Relaxed structures from a DFT study of interstitial Ag at the intrinsic stacking fault on (111) in Ge (Fd-3m)

They can include metastable forms, forms that only their symmetry keeps from distorting, and reference structures, such as a clean host or a free molecule. Many lattices were held, and may come from another functional. Learned potentials proposed many of the starting structures, and made any amorphous part.

A periodic cell with the fault and a point defect at one site (1 Ag and 192 Ge atoms, charge +1), relaxed in r2SCAN:
193
Lattice="12.0491 -6.9566 0 0 13.9131 0 0 0 26.2725" pbc="T T T"
Ge 6.021 -3.477 2.435
Ge 10.04 -3.478 2.435
Ge 0 0.001 2.434
Ge 4.014 0.001 2.438
Ge 8.028 0.001 2.434
Ge 12.048 -0.001 2.435
Ge 2.007 3.478 2.438
Ge 6.021 3.478 2.439
Ge 10.037 3.478 2.435
Ge 4.014 6.954 2.434
Ge 8.03 6.955 2.435
Ge 2.007 10.436 2.435
Ge 8.031 -4.637 3.244
Ge 10.037 -1.158 3.247
Ge 12.048 2.319 3.244
Ge 10.041 5.799 3.246
Ge 4.015 9.273 3.247
Ge 2.007 -1.157 3.253
Ge 6.023 -1.157 3.253
Ge 0 2.319 3.253
Ge 4.015 2.319 3.257
Ge 8.03 2.318 3.253
Ge 2.008 5.796 3.253
Ge 6.022 5.797 3.253
Ge 8.032 -4.637 5.699
Ge 2.007 -1.157 5.712
Ge 6.023 -1.158 5.712
Ge 10.035 -1.156 5.703
Ge 0.001 2.319 5.712
Ge 4.016 2.319 5.717
Ge 8.031 2.319 5.713
Ge 2.008 5.796 5.712
Ge 6.023 5.797 5.713
Ge 10.045 5.801 5.703
Ge 0 9.276 5.699
Ge 4.016 9.27 5.703
Ge 10.038 -5.794 6.519
Ge 8.032 -2.321 6.519
Ge 12.042 -2.315 6.513
Ge 2.01 1.161 6.538
Ge 6.023 1.161 6.537
Ge 10.044 1.163 6.519
Ge 4.016 4.637 6.537
Ge 8.039 4.642 6.513
Ge 2.005 8.118 6.519
Ge 6.028 8.118 6.519
Ge 0.001 11.591 6.519
Ge 4.016 11.588 6.513
Ge 10.033 -5.791 8.974
Ge 8.032 -2.328 8.974
Ge 12.033 -2.309 8.965
Ge 2.011 1.162 9.001
Ge 6.022 1.162 9
Ge 10.049 1.165 8.974
Ge 4.017 4.634 9
Ge 8.05 4.648 8.965
Ge 2 8.12 8.974
Ge 6.033 8.12 8.974
Ge 0.001 11.585 8.974
Ge 4.016 11.576 8.965
Ge 6.025 -3.479 9.806
Ge 10.04 -3.477 9.806
Ge 4.018 -0.03 9.799
Ge 8.044 -0.006 9.772
Ge 1.983 3.494 9.799
Ge 6.052 3.494 9.799
Ge 10.043 3.48 9.806
Ge 0 6.957 9.806
Ge 4.017 6.969 9.772
Ge 8.035 6.958 9.806
Ge 12.04 6.951 9.773
Ge 2.009 10.434 9.806
Ge 8.136 -0.055 12.235
Ge 11.957 6.902 12.235
Ge 4.021 7.072 12.234
Ge 6.041 -3.486 12.282
Ge 10.024 -3.487 12.283
Ge 4.022 -0.185 12.269
Ge 10.06 3.471 12.283
Ge 1.85 3.575 12.269
Ge 6.186 3.571 12.268
Ge 0.003 6.974 12.283
Ge 8.036 6.976 12.283
Ge 1.993 10.424 12.283
Ag 4.02 2.321 12.692
Ge 10.027 -5.789 13.131
Ge 8.033 -2.335 13.131
Ge 1.854 1.071 13.146
Ge 6.185 1.065 13.146
Ge 10.06 1.169 13.131
Ge 4.015 4.823 13.145
Ge 1.994 8.123 13.131
Ge 6.043 8.127 13.131
Ge 0.001 11.577 13.131
Ge 11.948 -2.263 13.18
Ge 8.132 4.694 13.18
Ge 4.015 11.478 13.18
Ge 8.035 -2.32 15.608
Ge 12.039 -2.313 15.642
Ge 1.984 1.145 15.615
Ge 6.051 1.144 15.614
Ge 10.043 1.158 15.608
Ge 8.043 4.643 15.643
Ge 4.017 4.668 15.614
Ge 2.009 8.117 15.608
Ge 6.025 8.117 15.608
Ge 10.041 8.114 15.608
Ge 0 11.593 15.608
Ge 4.017 11.582 15.642
Ge 6.034 -3.483 16.44
Ge 10.034 -3.484 16.44
Ge 4.018 0.004 16.414
Ge 8.05 -0.009 16.448
Ge 2.013 3.477 16.414
Ge 6.022 3.476 16.413
Ge 10.05 3.473 16.44
Ge 12.035 6.947 16.448
Ge 0.002 6.966 16.44
Ge 4.018 6.975 16.449
Ge 8.033 6.966 16.44
Ge 2.001 10.431 16.44
Ge 6.027 -3.481 18.895
Ge 10.036 -3.483 18.895
Ge 4.015 0 18.877
Ge 8.038 -0.005 18.9
Ge 2.008 3.476 18.877
Ge 6.021 3.476 18.876
Ge 10.042 3.474 18.895
Ge -0.001 6.959 18.895
Ge 4.015 6.963 18.901
Ge 8.031 6.959 18.895
Ge 12.041 6.951 18.9
Ge 2.003 10.432 18.895
Ge 2.008 -1.16 19.701
Ge 6.023 -1.159 19.701
Ge 10.045 -1.164 19.711
Ge 0 2.318 19.701
Ge 4.015 2.318 19.697
Ge 8.03 2.318 19.702
Ge 2.008 5.795 19.702
Ge 6.023 5.795 19.702
Ge 10.035 5.793 19.711
Ge -0.001 9.274 19.715
Ge 4.015 9.28 19.711
Ge 8.031 9.274 19.715
Ge 2.007 -1.16 22.161
Ge 6.021 -1.159 22.161
Ge 10.041 -1.162 22.167
Ge -0.001 2.318 22.161
Ge 4.014 2.318 22.157
Ge 8.029 2.318 22.161
Ge 12.046 2.318 22.17
Ge 2.006 5.794 22.161
Ge 6.022 5.794 22.161
Ge 10.036 5.795 22.167
Ge 4.014 9.277 22.168
Ge 8.03 9.274 22.17
Ge 10.04 -5.798 22.979
Ge 4.014 -2.317 22.98
Ge 8.03 -2.318 22.979
Ge 2.007 1.159 22.976
Ge 6.021 1.159 22.976
Ge 10.037 1.159 22.979
Ge 0 4.636 22.98
Ge 4.014 4.636 22.976
Ge 8.029 4.636 22.98
Ge 12.048 4.638 22.979
Ge 2.007 8.114 22.979
Ge 6.022 8.114 22.979
Ge 4.013 -2.318 25.437
Ge 8.029 -2.319 25.436
Ge 12.048 -2.321 25.437
Ge 2.006 1.16 25.434
Ge 6.02 1.159 25.434
Ge 10.037 1.159 25.436
Ge 4.014 4.636 25.434
Ge 8.028 4.636 25.437
Ge 12.046 4.638 25.436
Ge 2.006 8.115 25.436
Ge 6.021 8.115 25.436
Ge 10.039 8.115 25.436
Ge 6.022 -3.478 26.25
Ge -0.001 0.001 26.25
Ge 8.029 0.001 26.25
Ge 4.014 6.954 26.25
Ge 10.039 -3.478 26.25
Ge 4.014 0.001 26.252
Ge 12.047 -0.001 26.25
Ge 2.007 3.477 26.252
Ge 6.021 3.477 26.253
Ge 10.038 3.478 26.25
Ge 8.03 6.955 26.25
Ge 2.006 10.435 26.25

A periodic cell with the fault and a point defect at one site (1 Ag and 192 Ge atoms, charge +1), relaxed in r2SCAN:
193
Lattice="12.0491 -6.9566 0 0 13.9131 0 0 0 26.2725" pbc="T T T"
Ge 10.039 -3.478 2.423
Ge 0.002 0.001 2.421
Ge 4.016 -0.001 2.423
Ge 8.031 0 2.422
Ge 12.047 0 2.423
Ge 2.007 3.478 2.423
Ge 6.026 3.479 2.423
Ge 10.043 3.479 2.423
Ge 4.016 6.954 2.422
Ge 8.035 6.958 2.423
Ge 2.008 10.432 2.423
Ge 6.025 10.432 2.424
Ge 8.033 -4.638 3.242
Ge 6.025 -1.161 3.237
Ge 10.039 -1.158 3.237
Ge -0.001 2.32 3.237
Ge 4.017 2.319 3.235
Ge 8.035 2.32 3.236
Ge 2.007 5.798 3.237
Ge 6.027 5.799 3.237
Ge 10.044 5.798 3.236
Ge 0 9.275 3.241
Ge 4.016 9.272 3.237
Ge 2.009 12.752 3.236
Ge 8.033 -4.638 5.701
Ge 12.043 -4.638 5.694
Ge 6.027 -1.164 5.695
Ge 10.034 -1.156 5.695
Ge 4.016 2.318 5.692
Ge 8.038 2.318 5.694
Ge 2.005 5.801 5.694
Ge 6.027 5.802 5.694
Ge 10.047 5.8 5.694
Ge 0 9.275 5.7
Ge 4.016 9.267 5.695
Ge 2.005 12.749 5.694
Ge 10.04 -5.797 6.519
Ge 8.033 -2.32 6.519
Ge 12.045 -2.316 6.501
Ge 2.007 1.158 6.497
Ge 6.027 1.158 6.497
Ge 10.043 1.16 6.518
Ge 4.017 4.64 6.497
Ge 8.038 4.641 6.5
Ge 2.007 8.117 6.518
Ge 6.026 8.117 6.519
Ge 0 11.593 6.518
Ge 4.016 11.589 6.501
Ge 10.043 -5.795 8.975
Ge 8.026 -2.318 8.976
Ge 11.986 -2.284 8.955
Ge 1.987 1.147 8.953
Ge 6.044 1.146 8.953
Ge 10.036 1.163 8.975
Ge 4.014 4.661 8.953
Ge 8.091 4.671 8.954
Ge 2.006 8.11 8.975
Ge 6.025 8.11 8.975
Ge 4.015 11.523 8.955
Ge 0.003 11.595 8.975
Ge 10.023 -3.483 9.81
Ge 4.016 -0.073 9.765
Ge 8.04 -0.005 9.81
Ge 12.043 0.016 9.81
Ge 1.945 3.514 9.765
Ge 6.085 3.513 9.763
Ge 10.056 3.475 9.809
Ge 4.016 6.965 9.81
Ge 8.037 6.971 9.81
Ge 12.041 6.951 9.81
Ge 1.996 10.422 9.809
Ge 6.035 10.422 9.81
Ag 4.017 2.321 11.054
Ge 10.024 -3.481 12.286
Ge 4.016 -0.071 12.328
Ge 8.041 -0.004 12.286
Ge 12.044 0.017 12.285
Ge 1.944 3.516 12.329
Ge 6.086 3.515 12.328
Ge 10.056 3.475 12.285
Ge 4.016 6.967 12.285
Ge 8.037 6.972 12.285
Ge 12.04 6.952 12.285
Ge 1.997 10.424 12.285
Ge 6.036 10.423 12.285
Ge 10.043 -5.794 13.123
Ge 8.027 -2.318 13.124
Ge 11.987 -2.283 13.144
Ge 1.985 1.148 13.146
Ge 6.044 1.147 13.147
Ge 10.036 1.163 13.123
Ge 4.014 4.663 13.147
Ge 8.091 4.672 13.143
Ge 2.006 8.112 13.123
Ge 6.025 8.111 13.123
Ge 4.015 11.525 13.143
Ge 0.003 11.595 13.123
Ge 10.041 -5.796 15.599
Ge 8.031 -2.318 15.599
Ge 12.042 -2.314 15.617
Ge 2.003 1.158 15.621
Ge 6.027 1.158 15.621
Ge 10.039 1.161 15.599
Ge 4.015 4.642 15.621
Ge 8.037 4.641 15.616
Ge 2.007 8.116 15.598
Ge 6.025 8.115 15.599
Ge 0.001 11.594 15.598
Ge 4.017 11.588 15.616
Ge 6.029 -3.482 16.425
Ge 10.036 -3.48 16.425
Ge 4.016 -0.002 16.426
Ge 8.038 -0.003 16.428
Ge 2.006 3.48 16.426
Ge 6.026 3.48 16.426
Ge 10.046 3.477 16.424
Ge -0.001 6.964 16.425
Ge 4.016 6.964 16.427
Ge 8.034 6.962 16.424
Ge 12.043 6.953 16.427
Ge 2.004 10.432 16.424
Ge 6.025 -3.48 18.881
Ge 10.038 -3.478 18.881
Ge 4.016 -0.003 18.881
Ge 8.034 -0.001 18.882
Ge 12.047 0.002 18.881
Ge 2.005 3.48 18.882
Ge 6.025 3.479 18.882
Ge 10.041 3.477 18.88
Ge 4.015 6.959 18.882
Ge 8.032 6.958 18.88
Ge 12.046 6.955 18.882
Ge 2.006 10.433 18.88
Ge 8.033 -4.638 19.697
Ge 12.047 -4.638 19.694
Ge 6.025 -1.16 19.694
Ge 10.042 -1.16 19.696
Ge 4.015 2.319 19.691
Ge 8.034 2.319 19.694
Ge 2.007 5.799 19.694
Ge 6.024 5.799 19.694
Ge 10.038 5.796 19.695
Ge 0 9.276 19.697
Ge 4.016 9.277 19.696
Ge 2.006 12.753 19.694
Ge 4.016 2.319 22.15
Ge 8.032 -4.638 22.154
Ge 2.007 -1.16 22.151
Ge 6.024 -1.16 22.152
Ge 10.041 -1.16 22.153
Ge -0.001 2.319 22.152
Ge 8.032 2.318 22.152
Ge 2.007 5.797 22.152
Ge 6.024 5.797 22.152
Ge 10.039 5.796 22.153
Ge -0.001 9.275 22.154
Ge 4.016 9.276 22.153
Ge 10.041 -5.797 22.967
Ge 4.016 -2.319 22.967
Ge 8.032 -2.319 22.967
Ge 2.008 1.159 22.965
Ge 6.024 1.16 22.965
Ge 10.041 1.159 22.967
Ge 0 4.638 22.968
Ge 4.016 4.637 22.965
Ge 8.032 4.638 22.967
Ge 2.008 8.116 22.967
Ge 6.024 8.116 22.967
Ge 0 11.595 22.966
Ge 10.041 -5.797 25.423
Ge 4.016 -2.32 25.424
Ge 8.032 -2.319 25.424
Ge 2.009 1.16 25.422
Ge 6.024 1.159 25.423
Ge 10.04 1.159 25.424
Ge -0.001 4.637 25.425
Ge 4.016 4.637 25.423
Ge 8.033 4.638 25.424
Ge 2.008 8.115 25.424
Ge 6.024 8.115 25.424
Ge 0 11.594 25.423
Ge 6.025 -3.479 26.239
Ge 10.04 -3.478 26.239
Ge 0.001 0.001 26.237
Ge 4.016 0 26.238
Ge 8.032 0.001 26.238
Ge 2.008 3.478 26.238
Ge 6.025 3.479 26.238
Ge 10.042 3.479 26.238
Ge 0 6.957 26.239
Ge 4.017 6.956 26.237
Ge 8.034 6.957 26.238
Ge 2.008 10.434 26.238

A periodic cell with the fault and a point defect at one site (1 Ag and 192 Ge atoms, charge +1), relaxed in r2SCAN:
193
Lattice="12.0491 -6.9566 0 0 13.9131 0 0 0 26.2725" pbc="T T T"
Ge 6.029 -3.482 2.431
Ge 10.04 -3.483 2.424
Ge 4.025 -0.008 2.424
Ge 8.027 0.003 2.42
Ge 2.013 3.475 2.424
Ge 6.035 3.474 2.424
Ge 10.046 3.475 2.43
Ge 0.003 6.959 2.424
Ge 4.023 6.958 2.424
Ge 8.048 6.959 2.42
Ge 2.013 10.419 2.42
Ge 0.001 13.905 2.424
Ge 10.037 -1.157 3.222
Ge 0.004 2.315 3.228
Ge 4.023 2.315 3.228
Ge 2.013 5.796 3.228
Ge 6.039 5.799 3.222
Ge 2.013 12.741 3.222
Ge 8.036 -4.64 3.251
Ge 6.029 -1.164 3.251
Ge 8.04 2.317 3.251
Ge 10.046 5.792 3.251
Ge 0.004 9.273 3.25
Ge 4.023 9.273 3.251
Ge 12.016 -4.663 5.684
Ge 8.04 -4.634 5.71
Ge 6.021 -1.163 5.71
Ge 9.949 -1.107 5.674
Ge 4.059 2.293 5.684
Ge 8.035 2.322 5.71
Ge 2.012 5.838 5.684
Ge 6.124 5.849 5.674
Ge 10.053 5.794 5.71
Ge 0.001 9.266 5.709
Ge 4.026 9.267 5.71
Ge 2.012 12.64 5.674
Ge 8.013 -2.328 6.547
Ge 11.939 -2.255 6.492
Ge 2.013 1.025 6.493
Ge 6.049 1.146 6.549
Ge 10.039 1.18 6.547
Ge 8.062 4.629 6.547
Ge 12.036 4.616 6.547
Ge 4.135 4.7 6.492
Ge 2.014 8.135 6.549
Ge 6.037 8.137 6.547
Ge 10.028 8.103 6.549
Ge 4.038 11.574 6.547
Ag 2.012 3.474 7.368
Ge 8.03 -2.319 9.004
Ge 12.013 -2.299 9.032
Ge 2.012 1.108 9.032
Ge 6.034 1.153 9.004
Ge 10.038 1.16 9.004
Ge 8.044 4.638 9.004
Ge 4.06 4.657 9.031
Ge 2.012 8.119 9.003
Ge 6.035 8.117 9.004
Ge 10.039 8.109 9.003
Ge 0.003 11.582 9.004
Ge 4.021 11.583 9.004
Ge 6.03 -3.482 9.83
Ge 10.023 -3.492 9.837
Ge 4.041 -0.017 9.837
Ge 8.039 -0.004 9.832
Ge 6.051 3.465 9.836
Ge 10.046 3.475 9.83
Ge 12.033 6.939 9.836
Ge 0.003 6.978 9.836
Ge 4.023 6.977 9.836
Ge 8.035 6.952 9.832
Ge 2.013 10.434 9.832
Ge 2.014 3.474 9.969
Ge 6.03 -3.481 12.306
Ge 10.038 -3.486 12.311
Ge 4.031 -0.007 12.311
Ge 8.04 -0.003 12.307
Ge 6.038 3.47 12.31
Ge 10.046 3.475 12.305
Ge 12.045 6.949 12.31
Ge 0.006 6.964 12.31
Ge 4.021 6.964 12.31
Ge 8.036 6.953 12.307
Ge 2.014 10.435 12.307
Ge 2.014 3.475 12.427
Ge 8.034 -2.321 13.134
Ge 12.029 -2.308 13.148
Ge 2.012 1.128 13.147
Ge 6.033 1.154 13.139
Ge 10.043 1.159 13.134
Ge 4.045 4.648 13.148
Ge 8.041 4.635 13.134
Ge 2.013 8.118 13.138
Ge 6.031 8.115 13.134
Ge 10.041 8.11 13.139
Ge 0.003 11.588 13.134
Ge 4.022 11.588 13.134
Ge 10.045 -5.8 15.612
Ge 4.022 -2.323 15.609
Ge 8.037 -2.321 15.609
Ge 12.048 -2.318 15.621
Ge 2.013 1.149 15.621
Ge 6.03 1.157 15.612
Ge 10.045 1.158 15.609
Ge 4.028 4.639 15.621
Ge 8.039 4.636 15.608
Ge 2.013 8.114 15.612
Ge 6.031 8.115 15.608
Ge 0.004 11.589 15.608
Ge 6.031 -3.48 16.428
Ge 10.042 -3.482 16.432
Ge 4.025 -0.006 16.432
Ge 8.039 -0.002 16.429
Ge 2.014 3.476 16.424
Ge 6.035 3.475 16.432
Ge 10.046 3.476 16.428
Ge 0.004 6.959 16.432
Ge 4.024 6.959 16.432
Ge 8.038 6.954 16.429
Ge 2.014 10.433 16.429
Ge 0.002 13.906 16.432
Ge 6.029 -3.481 18.883
Ge 10.044 -3.482 18.886
Ge 4.022 -0.004 18.886
Ge 8.037 -0.003 18.884
Ge 2.012 3.475 18.88
Ge 6.03 3.475 18.886
Ge 10.045 3.475 18.883
Ge 0.004 6.955 18.886
Ge 4.021 6.955 18.886
Ge 8.037 6.953 18.884
Ge 2.012 10.432 18.884
Ge 0.003 13.908 18.886
Ge 8.036 -4.641 19.699
Ge 2.013 -1.162 19.699
Ge 6.03 -1.162 19.698
Ge 10.045 -1.162 19.699
Ge 0.005 2.316 19.696
Ge 4.021 2.317 19.696
Ge 8.039 2.316 19.698
Ge 2.013 5.794 19.696
Ge 6.029 5.795 19.699
Ge 10.044 5.793 19.698
Ge 0.005 9.274 19.698
Ge 4.021 9.274 19.698
Ge 8.037 -4.641 22.155
Ge 2.013 -1.163 22.156
Ge 6.029 -1.163 22.155
Ge 10.045 -1.163 22.156
Ge 0.005 2.316 22.153
Ge 4.02 2.316 22.153
Ge 8.038 2.316 22.155
Ge 2.013 5.792 22.153
Ge 6.03 5.794 22.156
Ge 10.046 5.793 22.155
Ge 0.004 9.272 22.155
Ge 4.022 9.272 22.155
Ge 10.047 -5.8 22.967
Ge 4.022 -2.323 22.97
Ge 8.037 -2.322 22.97
Ge 2.013 1.156 22.969
Ge 6.028 1.157 22.966
Ge 10.046 1.157 22.97
Ge 0.005 4.635 22.969
Ge 4.021 4.635 22.97
Ge 8.039 4.635 22.97
Ge 2.013 8.112 22.966
Ge 6.03 8.114 22.97
Ge 0.005 11.591 22.97
Ge 10.048 -5.799 25.423
Ge 8.035 -2.321 25.427
Ge 2.012 1.155 25.427
Ge 6.026 1.158 25.422
Ge 10.043 1.157 25.426
Ge 0.003 4.635 25.427
Ge 4.022 4.635 25.427
Ge 8.04 4.635 25.426
Ge 2.013 8.109 25.422
Ge 6.031 8.114 25.427
Ge 0.004 11.588 25.426
Ge 4.021 11.589 25.426
Ge 6.03 -3.481 26.245
Ge 10.044 -3.48 26.239
Ge 4.021 -0.005 26.239
Ge 8.033 0 26.236
Ge 2.013 3.476 26.239
Ge 6.032 3.476 26.24
Ge 10.046 3.475 26.245
Ge 0.003 6.955 26.239
Ge 4.023 6.955 26.239
Ge 8.042 6.956 26.237
Ge 2.013 10.426 26.236
Ge 0.005 13.908 26.239
